Relaxed point defects in PtRe (R-3m)

Each is one defect in a periodic cell, named by the atoms that it adds and removes. Nearby atoms may have rearranged, and its site needn't be the most stable one. Unless it was free, the lattice is the bulk crystal's, which may come from another functional.

One Re vacancy (Pt24Re23), relaxed in r2SCAN:
47
Lattice="2.7437 -7.9204 -4.5432 5.4874 -6.3363 4.5432 -6.8593 -7.1284 0" pbc="T T T"
Re -1.379 -18.154 -2.266
Re 0.067 -15.842 -2.275
Re -1.385 -13.496 -2.251
Re 1.334 -13.429 -2.28
Re -5.449 -11.124 -2.264
Re -2.73 -11.057 -2.292
Re 0.025 -11.084 -2.279
Re 2.749 -11.109 -2.276
Re -1.365 -8.702 -2.275
Re 1.372 -8.712 -2.272
Re 4.109 -8.723 -2.268
Re -0.005 -6.316 -2.267
Re 2.718 -6.341 -2.264
Pt 2.735 -19.019 0.012
Pt 1.362 -16.638 0
Pt 4.107 -16.64 -0.021
Pt 0.01 -14.251 0
Pt 2.77 -14.273 -0.019
Pt 5.491 -14.253 -0.03
Pt 8.215 -14.269 0.001
Pt -2.735 -14.25 0.021
Pt -1.363 -11.87 -0.012
Pt 1.383 -11.887 -0.003
Pt 4.116 -11.881 0
Pt 6.848 -11.874 0.003
Pt -5.48 -9.513 -0.001
Pt -2.741 -9.511 -0.008
Pt 0.016 -9.492 -0.001
Pt 2.74 -9.508 0.03
Pt 5.462 -9.489 0.019
Pt -4.119 -7.122 0.008
Pt -1.38 -7.119 0.001
Pt 1.365 -7.13 0.034
Pt 0 -4.752 0
Pt 2.745 -4.778 0.012
Pt -2.745 -4.726 -0.012
Pt -1.365 -2.374 -0.034
Re 1.305 -15.048 2.275
Re 2.751 -12.736 2.266
Re 0.082 -12.596 2.269
Re -1.454 -10.374 2.274
Re 1.36 -10.264 2.274
Re 4.114 -10.292 2.269
Re 0.012 -7.937 2.271
Re 5.475 -7.903 2.272
Re 4.127 -5.577 2.269
Re 1.374 -5.549 2.274
